Relaxed crystal structures

Ti2S3 (C2/m), relaxed in r2SCAN:
{"group": "C2/m", "cell": {"a": 5.95, "b": 10.288, "c": 6.028, "beta": 109.11}, "sites": [["Ti", "2a", 0, 0, 0], ["Ti", "2d", 0, 0.5, 0.5], ["Ti", "4g", 0, 0.3259, 0], ["S", "4i", 0.2525, 0, 0.755], ["S", "8j", 0.2496, 0.3327, 0.7438]]}

Ti2Pt (I4/mmm), relaxed in r2SCAN:
{"group": "I4/mmm", "cell": {"a": 3.147, "c": 9.612}, "sites": [["Ti", "4e", 0, 0, 0.3362], ["Pt", "2a", 0, 0, 0]]}

SmTl2 (Cmmm), relaxed in r2SCAN:
{"group": "Cmmm", "cell": {"a": 4.715, "b": 14.808, "c": 4.742}, "sites": [["Sm", "4i", 0, 0.3471, 0], ["Tl", "2a", 0, 0, 0], ["Tl", "2c", 0.5, 0, 0.5], ["Tl", "4j", 0, 0.1777, 0.5]]}

Nb3Mo (P4/mmm), relaxed in r2SCAN:
{"group": "P4/mmm", "cell": {"a": 3.246, "c": 6.579}, "sites": [["Mo", "1a", 0, 0, 0], ["Nb", "1b", 0, 0, 0.5], ["Nb", "2h", 0.5, 0.5, 0.2411]]}

La5Cu6 (Cmmm), relaxed in r2SCAN:
{"group": "Cmmm", "cell": {"a": 4.402, "b": 30.541, "c": 3.906}, "sites": [["La", "2a", 0, 0, 0], ["La", "4i", 0, 0.3859, 0], ["La", "4j", 0, 0.1968, 0.5], ["Cu", "4i", 0, 0.2726, 0], ["Cu", "4j", 0, 0.0818, 0.5], ["Cu", "4j", 0, 0.46, 0.5]]}
